Relaxed structures from a DFT study of an N dangling bond (backed by two Ga and one Al) near the interface of Al2O3 on Al0.25Ga0.75N(0001)

They can include metastable forms and reference structures, such as a clean host or a free molecule. Learned potentials proposed many of the starting structures, and made any amorphous part.

A periodic cell (Al71Ga56H3N75O79, charge -1), relaxed in r2SCAN:
284
Lattice="11.4785 0 0 -0.4415 11.47 0 -0.3357 -0.4538 23.5157" pbc="T T T"
N 3.486 0.889 0.022
N 5.573 3.181 0.044
N 2.524 3.998 0.134
N 10.946 4.792 0.142
N 7.841 5.497 0.073
N 0.794 10.098 0.065
N 0.349 1.682 0.21
N 8.719 2.4 0.159
N 4.71 6.291 0.22
N 6.912 8.598 0.195
N 6.53 0.166 0.326
N 10.033 7.847 0.337
N 3.942 9.333 0.267
N 9.108 10.924 0.338
N 1.735 7.08 0.36
Al 5.167 1.46 0.731
Ga 2.174 2.187 0.73
Ga 7.344 3.724 0.691
Ga 10.476 3.011 0.763
Ga 4.311 4.47 0.774
Ga 1.239 5.33 0.788
Ga 9.572 6.006 0.819
Ga 6.529 6.765 0.787
Al 3.417 7.557 0.837
Ga 0.404 8.299 0.82
Ga 2.555 10.618 0.763
Ga 10.957 11.33 0.812
Al 8.278 0.721 0.887
Ga 8.666 9.089 0.907
Al 5.652 9.834 0.871
N 5.165 1.394 2.679
N 2.148 2.164 2.709
N 10.505 2.966 2.718
N 7.391 3.726 2.695
N 4.31 4.49 2.738
N 6.525 6.798 2.746
N 2.546 10.669 2.73
N 8.233 0.685 2.767
N 1.228 5.279 2.786
N 9.607 6.013 2.777
N 3.425 7.569 2.762
N 0.37 8.323 2.811
N 8.714 9.094 2.826
N 5.658 9.898 2.758
N 10.94 11.376 2.758
Al 6.496 0.186 3.343
Al 3.436 0.929 3.338
Ga 5.631 3.196 3.322
Ga 2.537 3.976 3.345
Al 1.679 7.047 3.313
Ga 0.36 1.699 3.356
Ga 8.728 2.476 3.357
Ga 10.95 4.745 3.382
Ga 7.83 5.503 3.361
Ga 4.75 6.289 3.355
Ga 10.069 7.812 3.381
Ga 6.945 8.58 3.408
Ga 3.866 9.362 3.351
Ga 0.798 10.11 3.395
Ga 9.158 10.892 3.393
N 6.518 0.179 5.248
N 3.403 0.896 5.261
N 0.309 1.722 5.321
N 8.78 2.475 5.322
N 5.643 3.212 5.286
N 2.544 3.972 5.308
N 7.807 5.542 5.321
N 4.796 6.311 5.322
N 1.663 7.036 5.255
N 10.027 7.837 5.342
N 3.838 9.392 5.311
N 10.92 4.703 5.352
N 6.985 8.562 5.365
N 0.823 10.131 5.351
N 9.168 10.839 5.352
Ga 8.282 0.68 5.926
Ga 5.172 1.429 5.903
Ga 2.095 2.191 5.945
Al 10.502 2.958 5.95
Ga 7.412 3.732 5.918
Ga 4.317 4.506 5.89
Ga 1.222 5.261 5.932
Ga 9.604 6.025 5.919
Al 6.527 6.805 5.912
Ga 3.42 7.579 5.9
Ga 0.348 8.322 5.919
Al 8.731 9.084 5.931
Ga 5.628 9.867 5.916
Al 2.547 10.632 5.926
Ga 11.387 -0.083 5.96
N 4.271 4.494 7.837
N 6.535 6.807 7.803
N 8.752 9.098 7.831
N 2.567 10.607 7.831
N -0.06 -0.052 7.924
N 8.284 0.705 7.89
N 5.159 1.444 7.858
N 2.057 2.226 7.929
N 10.498 2.902 7.865
N 7.439 3.698 7.877
N 1.252 5.225 7.924
N 9.617 6.011 7.868
N 3.432 7.623 7.866
N 0.348 8.314 7.881
N 5.585 9.875 7.869
Ga 5.628 3.235 8.44
Ga 4.756 6.3 8.409
Ga 6.962 8.618 8.441
Ga 6.501 0.191 8.503
Ga 3.394 0.921 8.512
Al 0.331 1.687 8.543
Al 8.749 2.447 8.465
Al 2.572 3.969 8.474
Ga 10.909 4.72 8.5
Ga 7.841 5.523 8.468
Ga 1.679 7.052 8.498
Ga 10.06 7.792 8.502
Al 3.855 9.376 8.468
Ga 0.807 10.092 8.531
Ga 9.194 10.883 8.5
N 4.768 6.279 10.333
N 8.777 2.465 10.352
N 5.604 3.269 10.379
N 2.655 3.979 10.388
N 7.812 5.535 10.42
N 6.938 8.697 10.379
N 3.856 9.414 10.369
N 9.214 10.882 10.45
N 6.46 0.205 10.468
N 3.368 0.889 10.486
N 0.303 1.68 10.496
N 10.877 4.695 10.478
N 1.694 7.029 10.479
N 10.063 7.757 10.453
N 0.851 10.043 10.502
Ga 7.405 3.714 10.918
Ga 1.237 5.2 10.885
Ga 5.123 1.513 11.031
Al 10.46 2.929 11.045
Al 4.383 4.562 10.984
Ga 6.503 6.863 10.958
Ga 3.495 7.597 10.972
Ga 8.748 9.104 11
Al 5.595 9.906 10.992
Ga 8.28 0.682 11.066
Ga 2.085 2.23 11.065
Ga 0.341 8.255 11.143
Al 2.553 10.597 11.112
Ga -0.06 -0.186 11.184
Ga 9.542 6.007 11.173
H 8.31 0.687 12.6
O 4.744 4.763 12.746
O 1.173 4.992 12.716
O 6.601 7.337 12.726
O 5.338 9.905 12.733
O 7.337 3.362 12.752
O 3.877 7.479 12.776
O 9.069 8.954 12.823
O 4.734 2.023 12.853
O 10.408 2.973 12.871
O 2.592 10.779 12.91
O 1.872 2.426 12.986
O 9.007 6.101 13.008
O 0.237 7.871 13.047
O -0.245 10.72 12.988
Al 5.691 3.386 13.628
Al 8.161 7.638 13.557
Al 8.762 2.845 13.747
Al 0.514 3.571 13.67
Al 5.326 8.289 13.699
Al 3.993 6.031 13.799
Al 0.841 6.37 13.784
Al 4.168 10.733 13.838
Al 3.316 2.171 13.99
Al 10.575 9.183 13.951
Al 1.141 11.153 14.185
O 8.689 1.275 14.621
O -0.359 5.331 14.583
O 2.412 6.171 14.649
O 5.548 0.399 14.821
O 4.147 3.544 14.842
Al 9.34 5.696 14.8
O 6.97 8.558 14.753
O 5.107 6.77 14.915
O 4.248 9.303 14.872
O 3.099 0.691 14.995
O 9.613 7.597 14.981
O 0.438 0.802 15.051
O 6.686 2.909 15.087
O 9.027 3.944 15.052
O 0.75 9.649 15.121
O 9.475 10.19 15.115
Al 10.168 0.443 15.256
Al 7.047 1.085 15.442
O 0.878 3.35 15.397
O 7.525 5.846 15.516
Al 8.005 9.541 15.848
Al 6.514 7.23 16.012
Al 7.499 4.135 16.184
Al -0.106 4.738 16.329
Al 4.513 0.759 16.363
Al 2.36 6.359 16.42
O 7.268 11.008 16.415
Al 0.559 1.923 16.552
Al 4.35 3.87 16.588
Al 4.033 9.036 16.567
O 2.517 8.108 16.726
O 10.31 1.276 16.777
O 9.75 5.688 16.799
O 0.735 6.16 16.846
Al 0.99 9.118 16.777
Al 9.658 7.471 16.911
O 6.156 1.342 17.042
O 7.991 8.16 16.972
O 3.818 2.273 17.133
O 5.933 4.424 17.229
O 5.318 7.949 17.218
O 3.265 5.119 17.28
O 10.803 8.79 17.296
O 3.955 10.668 17.299
O -0.201 3.4 17.537
O 8.493 3.702 17.662
Al 7.165 0.292 17.941
O 1.512 1.306 17.977
Al 9.618 2.385 17.95
O 1.564 9.808 18.363
Al 9.082 5.251 18.553
O 8.489 1.113 18.654
Al 3.275 2.24 18.822
O 9.72 7.122 18.845
Al 5.065 7.585 18.943
Al 10.269 9.204 18.981
Al 1.516 -0.083 19.106
Al 5.889 4.553 19.06
O 5.898 10.714 19.097
O 2.099 3.592 19.188
O 3.741 8.736 19.24
O 8.67 10.021 19.201
Al 4.081 10.573 19.23
O -0.64 10.92 19.183
Al 0.274 3.378 19.337
Al 2.923 5.222 19.252
O 4.648 5.922 19.283
O 1.684 6.564 19.348
O 10.656 4.854 19.441
O 3.397 0.529 19.469
O 10.564 2.063 19.479
O 4.791 3.19 19.525
Al 1.941 8.368 19.528
Al 9.846 0.395 19.571
O 7.532 5.126 19.57
Al -0.19 6.572 19.706
Al 7.101 9.608 19.735
O 6.489 8.017 19.807
O 0.11 8.421 19.952
O 1.569 -0.329 21.021
O 6.707 2.006 21.222
O 0.539 3.546 21.215
O 3.061 5.016 21.154
O 3.982 10.534 21.196
O 9.283 0.527 21.294
O 2.051 8.633 21.32
O 3.391 2.209 21.424
Al 5.215 2.861 21.426
O 5.785 4.689 21.416
O 10.748 6.266 21.435
O 8.934 3.768 21.473
Al 7.585 5.052 21.52
O 7.223 9.68 21.503
Al 3.171 0.38 21.56
O 7.995 6.85 21.61
O 4.806 7.56 21.596
O 10.007 9.194 21.618
Al 0.474 9.513 21.643
Al 8.326 2.043 21.779
Al 2.227 3.57 21.777
Al 10.59 4.468 21.765
Al 6.606 7.995 21.768
Al 4.446 5.816 21.877
Al 3.655 8.923 21.926
Al 9.612 7.456 22.031
Al 8.74 10.394 22.037
H 0.01 1.204 22.704
H 6.221 -0.309 22.816

A periodic cell (Al71Ga56H3N75O79, net moment 1 μB), relaxed in r2SCAN:
284
Lattice="11.4785 0 0 -0.4415 11.47 0 -0.3357 -0.4538 23.5157" pbc="T T T"
N 3.487 0.886 0.017
N 5.572 3.18 0.041
N 2.525 3.999 0.12
N 10.94 4.792 0.114
N 7.84 5.496 0.068
N 0.795 10.095 0.062
N 0.35 1.685 0.197
N 8.716 2.399 0.15
N 4.71 6.291 0.201
N 6.914 8.596 0.187
N 6.531 0.168 0.316
N 10.027 7.846 0.329
N 3.947 9.334 0.254
N 9.108 10.924 0.33
N 1.723 7.08 0.471
Al 5.169 1.461 0.727
Ga 2.177 2.178 0.722
Ga 10.466 3.005 0.749
Ga 7.343 3.721 0.687
Ga 4.316 4.467 0.766
Ga 1.207 5.238 0.801
Ga 9.566 6.001 0.811
Ga 6.538 6.764 0.779
Al 3.506 7.583 0.846
Ga 0.333 8.367 0.849
Ga 2.559 10.623 0.759
Ga 10.95 11.343 0.806
Al 8.277 0.722 0.88
Ga 8.657 9.096 0.901
Al 5.662 9.842 0.86
N 5.164 1.394 2.673
N 2.146 2.168 2.699
N 10.506 2.97 2.704
N 7.391 3.727 2.688
N 4.308 4.491 2.727
N 6.517 6.799 2.736
N 3.401 7.564 2.741
N 5.654 9.896 2.748
N 2.544 10.67 2.722
N 10.941 11.375 2.75
N 8.232 0.685 2.76
N 1.23 5.296 2.767
N 9.604 6.014 2.766
N 0.379 8.314 2.803
N 8.715 9.093 2.818
Al 6.496 0.186 3.341
Al 3.436 0.933 3.336
Ga 5.632 3.193 3.32
Ga 2.544 3.972 3.345
Ga 0.358 1.7 3.354
Ga 8.727 2.476 3.355
Ga 10.938 4.745 3.383
Ga 7.825 5.502 3.359
Ga 4.75 6.28 3.355
Al 1.675 7.046 3.362
Ga 10.056 7.807 3.385
Ga 6.943 8.581 3.407
Ga 3.864 9.372 3.351
Ga 0.801 10.121 3.399
Ga 9.156 10.894 3.393
N 6.516 0.179 5.242
N 3.4 0.897 5.254
N 0.308 1.723 5.313
N 8.779 2.476 5.314
N 5.64 3.214 5.279
N 2.539 3.976 5.298
N 10.922 4.705 5.343
N 7.806 5.544 5.313
N 4.791 6.314 5.312
N 1.66 7.036 5.267
N 10.028 7.838 5.336
N 3.835 9.389 5.301
N 0.821 10.128 5.345
N 9.167 10.839 5.346
N 6.984 8.562 5.358
Ga 8.28 0.681 5.927
Ga 5.171 1.43 5.903
Ga 2.093 2.191 5.946
Al 10.5 2.957 5.949
Ga 7.411 3.733 5.918
Ga 4.316 4.506 5.891
Ga 1.219 5.256 5.948
Ga 9.601 6.025 5.922
Al 6.526 6.806 5.911
Ga 3.423 7.581 5.913
Ga 0.344 8.326 5.934
Al 8.73 9.087 5.932
Ga 5.629 9.869 5.916
Al 2.547 10.633 5.927
Ga 11.384 -0.081 5.962
N 4.269 4.496 7.832
N 6.532 6.808 7.799
N 8.752 9.098 7.828
N 2.566 10.607 7.827
N -0.06 -0.05 7.921
N 8.284 0.706 7.886
N 5.158 1.446 7.854
N 2.057 2.228 7.924
N 10.497 2.904 7.861
N 7.438 3.699 7.872
N 1.25 5.226 7.925
N 9.616 6.012 7.865
N 3.431 7.624 7.867
N 0.346 8.316 7.885
N 5.583 9.876 7.865
Ga 5.627 3.236 8.441
Ga 4.757 6.3 8.414
Ga 6.961 8.618 8.443
Ga 6.501 0.193 8.503
Ga 3.394 0.922 8.512
Al 0.33 1.689 8.544
Al 8.748 2.448 8.466
Al 2.571 3.97 8.479
Ga 10.906 4.72 8.506
Ga 7.839 5.523 8.47
Ga 1.678 7.053 8.507
Ga 10.057 7.793 8.507
Al 3.854 9.378 8.472
Ga 0.806 10.095 8.537
Ga 9.193 10.884 8.502
N 4.767 6.28 10.334
N 8.777 2.466 10.351
N 5.604 3.271 10.378
N 2.654 3.981 10.39
N 7.812 5.536 10.419
N 6.938 8.697 10.377
N 3.855 9.415 10.37
N 9.214 10.883 10.449
N 6.46 0.205 10.466
N 3.367 0.891 10.484
N 0.303 1.682 10.495
N 10.877 4.696 10.479
N 1.693 7.03 10.481
N 10.062 7.759 10.455
N 0.85 10.046 10.503
Ga 7.406 3.715 10.919
Ga 1.236 5.201 10.89
Ga 5.124 1.515 11.031
Al 10.459 2.93 11.048
Al 4.384 4.563 10.986
Ga 6.503 6.864 10.96
Ga 3.495 7.598 10.976
Ga 8.747 9.107 11.003
Al 5.596 9.907 10.991
Ga 8.279 0.684 11.068
Ga 2.084 2.23 11.068
Ga 0.34 8.257 11.146
Al 2.553 10.6 11.114
Ga -0.06 -0.184 11.187
Ga 9.541 6.009 11.175
H 8.309 0.688 12.602
O 4.746 4.765 12.747
O 1.169 4.993 12.721
O 6.602 7.338 12.728
O 5.341 9.903 12.732
O 7.341 3.366 12.754
O 3.876 7.477 12.779
O 9.07 8.958 12.826
O 4.737 2.025 12.852
O 10.41 2.977 12.873
O 2.594 10.784 12.911
O 1.872 2.427 12.989
O 9.008 6.104 13.008
O 0.237 7.876 13.049
O -0.243 10.726 12.992
Al 5.695 3.39 13.627
Al 8.161 7.642 13.558
Al 0.516 3.568 13.672
Al 5.326 8.288 13.698
Al 8.765 2.849 13.751
Al 3.992 6.03 13.803
Al 0.841 6.375 13.786
Al 4.172 10.732 13.833
Al 3.32 2.172 13.988
Al 10.577 9.19 13.951
Al 1.144 11.157 14.189
O 8.692 1.279 14.625
O -0.359 5.345 14.595
O 2.41 6.171 14.655
O 5.549 0.399 14.819
O 4.145 3.548 14.841
Al 9.339 5.699 14.797
O 6.97 8.558 14.757
O 5.106 6.769 14.92
O 4.247 9.303 14.867
O 3.1 0.695 14.998
O 9.608 7.597 14.987
O 0.442 0.803 15.06
O 6.688 2.913 15.088
O 9.032 3.948 15.058
O 0.754 9.651 15.124
O 9.478 10.191 15.121
Al 10.17 0.445 15.261
Al 7.048 1.086 15.439
O 0.869 3.354 15.405
O 7.528 5.848 15.523
Al 8.005 9.543 15.848
Al 6.514 7.231 16.012
Al 7.502 4.137 16.184
Al -0.11 4.742 16.333
Al 4.513 0.758 16.356
Al 2.359 6.356 16.424
O 7.269 11.011 16.415
Al 0.557 1.928 16.555
Al 4.351 3.87 16.585
Al 4.034 9.033 16.559
O 2.519 8.105 16.736
O 10.312 1.281 16.783
O 9.751 5.691 16.82
Al 0.994 9.117 16.777
O 0.74 6.15 16.872
Al 9.656 7.473 16.908
O 6.151 1.343 17.041
O 7.992 8.166 16.982
O 3.816 2.273 17.129
O 5.931 4.427 17.228
O 5.315 7.949 17.222
O 3.268 5.119 17.292
O 10.81 8.782 17.301
O 3.953 10.665 17.299
O -0.205 3.411 17.552
O 8.489 3.704 17.67
Al 7.161 0.293 17.938
O 1.514 1.322 17.993
Al 9.611 2.385 17.954
O 1.571 9.809 18.367
Al 9.08 5.251 18.559
O 8.485 1.11 18.656
Al 3.264 2.236 18.809
O 9.729 7.122 18.867
Al 5.067 7.583 18.944
Al 10.273 9.205 18.977
Al 1.518 -0.084 19.104
Al 5.888 4.548 19.051
O 5.898 10.709 19.093
O 2.101 3.593 19.208
Al 2.922 5.223 19.245
O 8.677 10.02 19.209
Al 4.082 10.573 19.217
O -0.635 10.921 19.182
Al 0.275 3.365 19.338
O 4.647 5.921 19.306
O 3.743 8.733 19.264
O 1.685 6.565 19.357
O 3.397 0.529 19.473
O 10.557 2.061 19.483
O 4.786 3.191 19.526
O 10.643 4.845 19.498
Al 1.945 8.367 19.53
Al 9.845 0.391 19.566
O 7.526 5.127 19.573
Al -0.18 6.576 19.706
Al 7.103 9.604 19.724
O 6.494 8.01 19.806
O 0.118 8.432 19.959
O 1.576 -0.343 21.022
O 6.703 1.99 21.219
O 0.539 3.523 21.221
O 3.042 5.032 21.169
O 3.983 10.533 21.194
O 9.287 0.526 21.292
O 2.047 8.596 21.347
O 3.397 2.204 21.43
Al 5.216 2.852 21.412
O 5.787 4.677 21.42
Al 3.177 0.377 21.549
O 8.925 3.765 21.47
Al 7.583 5.046 21.51
O 10.804 6.285 21.465
O 7.224 9.677 21.497
O 8.008 6.842 21.607
O 4.816 7.558 21.598
O 10.011 9.194 21.622
Al 0.47 9.511 21.627
Al 10.585 4.466 21.712
Al 8.323 2.036 21.767
Al 2.23 3.557 21.753
Al 4.458 5.812 21.847
Al 6.616 7.992 21.755
Al 3.666 8.923 21.904
Al 9.619 7.457 22.017
Al 8.738 10.393 22.027
H 0.009 1.208 22.691
H 6.223 -0.304 22.805

A periodic cell (Al71Ga56H3N75O79, charge +1), relaxed in r2SCAN:
284
Lattice="11.4785 0 0 -0.4415 11.47 0 -0.3357 -0.4538 23.5157" pbc="T T T"
N 3.495 0.888 0.021
N 5.584 3.18 0.06
N 2.535 4.002 0.126
N 10.948 4.795 0.119
N 7.846 5.496 0.08
N 0.805 10.094 0.068
N 0.36 1.685 0.198
N 8.725 2.401 0.155
N 4.717 6.292 0.208
N 6.923 8.595 0.192
N 6.539 0.167 0.317
N 10.038 7.846 0.338
N 3.953 9.333 0.258
N 9.116 10.924 0.333
N 1.731 7.079 0.536
Al 5.178 1.457 0.729
Ga 2.185 2.178 0.721
Ga 10.478 3.005 0.749
Ga 7.354 3.719 0.689
Ga 4.326 4.468 0.764
Ga 1.222 5.255 0.791
Ga 9.575 6.002 0.809
Ga 6.545 6.766 0.781
Al 3.504 7.582 0.846
Ga 0.352 8.356 0.84
Ga 2.568 10.624 0.757
Ga 10.958 11.342 0.804
Al 8.285 0.721 0.88
Ga 8.666 9.098 0.902
Al 5.669 9.842 0.86
N 5.172 1.392 2.676
N 2.154 2.167 2.7
N 10.512 2.969 2.706
N 7.399 3.727 2.694
N 4.318 4.488 2.733
N 6.526 6.799 2.742
N 5.662 9.897 2.749
N 2.552 10.671 2.725
N 8.24 0.685 2.761
N 1.236 5.288 2.785
N 9.611 6.015 2.77
N 3.416 7.566 2.759
N 0.379 8.319 2.819
N 8.721 9.095 2.822
N 10.947 11.378 2.75
Al 6.505 0.186 3.341
Al 3.445 0.934 3.336
Ga 5.643 3.188 3.318
Ga 2.556 3.963 3.342
Al 1.684 7.048 3.345
Ga 0.365 1.702 3.353
Ga 8.735 2.473 3.355
Ga 10.938 4.74 3.381
Ga 7.831 5.5 3.358
Ga 4.764 6.274 3.354
Ga 10.056 7.809 3.382
Ga 6.948 8.583 3.406
Ga 3.875 9.381 3.35
Ga 0.808 10.132 3.396
Ga 9.164 10.896 3.392
N 6.522 0.181 5.243
N 3.407 0.899 5.253
N 0.314 1.724 5.313
N 8.786 2.478 5.315
N 5.647 3.215 5.28
N 2.546 3.979 5.298
N 10.929 4.708 5.343
N 7.814 5.545 5.314
N 4.796 6.315 5.312
N 1.665 7.038 5.261
N 10.036 7.84 5.338
N 3.842 9.389 5.303
N 0.826 10.128 5.344
N 9.173 10.842 5.346
N 6.991 8.565 5.358
Ga 8.286 0.682 5.926
Ga 5.177 1.429 5.902
Ga 2.099 2.189 5.946
Al 10.507 2.956 5.95
Ga 7.419 3.733 5.918
Ga 4.324 4.506 5.889
Ga 1.225 5.261 5.948
Ga 9.606 6.026 5.921
Al 6.536 6.809 5.908
Ga 3.427 7.582 5.912
Ga 0.352 8.327 5.934
Al 8.734 9.092 5.929
Ga 5.638 9.871 5.915
Al 2.553 10.636 5.926
Ga 11.388 -0.078 5.96
N 4.275 4.497 7.829
N 6.538 6.807 7.795
N 8.759 9.097 7.827
N 2.571 10.608 7.824
N -0.052 -0.051 7.919
N 8.292 0.705 7.885
N 5.166 1.446 7.853
N 2.063 2.229 7.921
N 10.504 2.905 7.86
N 7.446 3.699 7.872
N 1.257 5.227 7.922
N 9.624 6.013 7.863
N 3.436 7.623 7.863
N 0.353 8.316 7.883
N 5.591 9.876 7.863
Ga 5.634 3.236 8.441
Ga 4.762 6.301 8.415
Ga 6.967 8.617 8.442
Ga 6.507 0.194 8.501
Ga 3.401 0.924 8.514
Al 0.337 1.69 8.546
Al 8.756 2.448 8.465
Al 2.577 3.97 8.48
Ga 10.914 4.719 8.509
Ga 7.844 5.523 8.47
Ga 1.685 7.053 8.509
Ga 10.065 7.794 8.51
Al 3.86 9.379 8.471
Ga 0.814 10.095 8.539
Ga 9.201 10.885 8.498
N 4.775 6.281 10.331
N 8.785 2.463 10.352
N 5.611 3.272 10.374
N 2.662 3.981 10.387
N 7.821 5.536 10.416
N 6.946 8.698 10.375
N 3.863 9.415 10.366
N 9.224 10.882 10.447
N 6.467 0.208 10.464
N 3.374 0.891 10.481
N 0.311 1.682 10.493
N 10.885 4.697 10.477
N 1.702 7.031 10.479
N 10.07 7.758 10.454
N 0.858 10.045 10.501
Ga 7.413 3.715 10.919
Ga 1.245 5.202 10.894
Ga 5.129 1.517 11.033
Al 4.391 4.564 10.988
Ga 6.511 6.862 10.963
Ga 3.503 7.6 10.978
Ga 8.756 9.105 11.006
Al 5.601 9.907 10.993
Ga 8.286 0.681 11.055
Ga 2.092 2.231 11.072
Al 10.469 2.93 11.051
Al 2.561 10.599 11.115
Ga -0.049 -0.183 11.191
Ga 9.55 6.008 11.18
Ga 0.349 8.257 11.15
H 8.327 0.647 12.597
O 7.35 3.36 12.748
O 4.76 4.768 12.745
O 1.181 4.996 12.72
O 6.613 7.346 12.724
O 5.347 9.908 12.731
O 4.744 2.027 12.848
O 3.887 7.478 12.777
O 9.082 8.956 12.823
O 10.418 2.981 12.873
O 2.6 10.782 12.907
O 1.88 2.429 12.989
O 9.016 6.103 13.008
O 0.248 7.875 13.046
O -0.234 10.728 12.991
Al 5.704 3.39 13.628
Al 8.171 7.643 13.562
Al 0.524 3.575 13.676
Al 5.335 8.294 13.701
Al 8.774 2.858 13.754
Al 4.004 6.031 13.803
Al 0.854 6.377 13.789
Al 4.177 10.738 13.836
Al 3.328 2.172 13.988
Al 10.589 9.187 13.957
Al 1.155 11.155 14.19
O 8.703 1.273 14.6
O -0.347 5.343 14.593
O 2.423 6.172 14.656
O 5.562 0.402 14.815
O 4.158 3.548 14.837
Al 9.352 5.701 14.8
O 6.981 8.561 14.756
O 5.12 6.774 14.917
O 4.256 9.307 14.868
O 3.115 0.689 14.991
O 9.622 7.599 14.985
O 0.455 0.801 15.065
O 6.707 2.914 15.083
O 9.046 3.949 15.063
O 0.761 9.646 15.121
O 9.489 10.193 15.118
Al 10.182 0.446 15.255
Al 7.061 1.087 15.435
O 0.88 3.355 15.407
O 7.541 5.853 15.519
Al 8.016 9.547 15.848
Al 6.526 7.234 16.013
Al 7.513 4.141 16.183
Al -0.097 4.745 16.335
Al 4.528 0.759 16.354
Al 2.37 6.36 16.425
O 7.284 11.018 16.414
Al 0.565 1.932 16.556
Al 4.357 3.873 16.581
Al 4.045 9.036 16.559
O 2.531 8.108 16.738
O 10.313 1.294 16.773
O 9.762 5.693 16.82
Al 1.004 9.117 16.776
O 0.749 6.157 16.868
Al 9.666 7.476 16.909
O 6.163 1.348 17.038
O 8.004 8.17 16.982
O 3.824 2.274 17.122
O 5.939 4.432 17.219
O 5.326 7.951 17.223
O 3.275 5.119 17.295
O 10.819 8.785 17.303
O 3.964 10.669 17.3
O -0.194 3.417 17.557
O 8.496 3.71 17.674
Al 7.17 0.297 17.937
O 1.526 1.33 17.998
Al 9.617 2.39 17.955
O 1.579 9.812 18.368
Al 9.09 5.255 18.561
O 8.493 1.114 18.66
Al 3.258 2.232 18.794
O 9.737 7.118 18.87
Al 5.076 7.585 18.943
Al 5.896 4.552 19.036
Al 10.284 9.212 18.976
Al 1.526 -0.082 19.106
O 5.908 10.713 19.094
O 2.111 3.594 19.217
Al 2.93 5.226 19.245
O 8.688 10.023 19.22
Al 4.092 10.576 19.218
O -0.627 10.928 19.18
Al 0.284 3.365 19.341
O 4.657 5.922 19.308
O 3.754 8.735 19.269
O 1.691 6.567 19.358
O 3.405 0.534 19.479
O 10.564 2.064 19.485
O 4.797 3.193 19.521
O 10.649 4.844 19.513
Al 1.954 8.37 19.529
Al 9.852 0.394 19.569
O 7.53 5.127 19.576
Al -0.171 6.58 19.709
Al 7.111 9.607 19.727
O 6.503 8.012 19.811
O 0.124 8.436 19.961
O 1.584 -0.341 21.026
O 6.706 1.99 21.236
O 0.547 3.519 21.228
O 3.051 5.035 21.172
O 3.993 10.536 21.199
O 9.295 0.53 21.297
O 2.055 8.598 21.347
O 3.413 2.21 21.443
Al 5.218 2.859 21.386
O 5.793 4.676 21.435
Al 3.187 0.379 21.545
O 8.931 3.768 21.479
Al 7.588 5.048 21.501
O 10.813 6.29 21.47
O 7.231 9.678 21.502
O 8.017 6.84 21.616
O 4.826 7.559 21.605
O 10.021 9.195 21.633
Al 0.479 9.51 21.625
Al 10.595 4.471 21.702
Al 8.333 2.037 21.769
Al 2.239 3.561 21.751
Al 4.465 5.816 21.849
Al 6.624 7.993 21.753
Al 3.674 8.924 21.902
Al 9.628 7.46 22.019
Al 8.746 10.395 22.026
H 0.018 1.211 22.692
H 6.229 -0.305 22.807
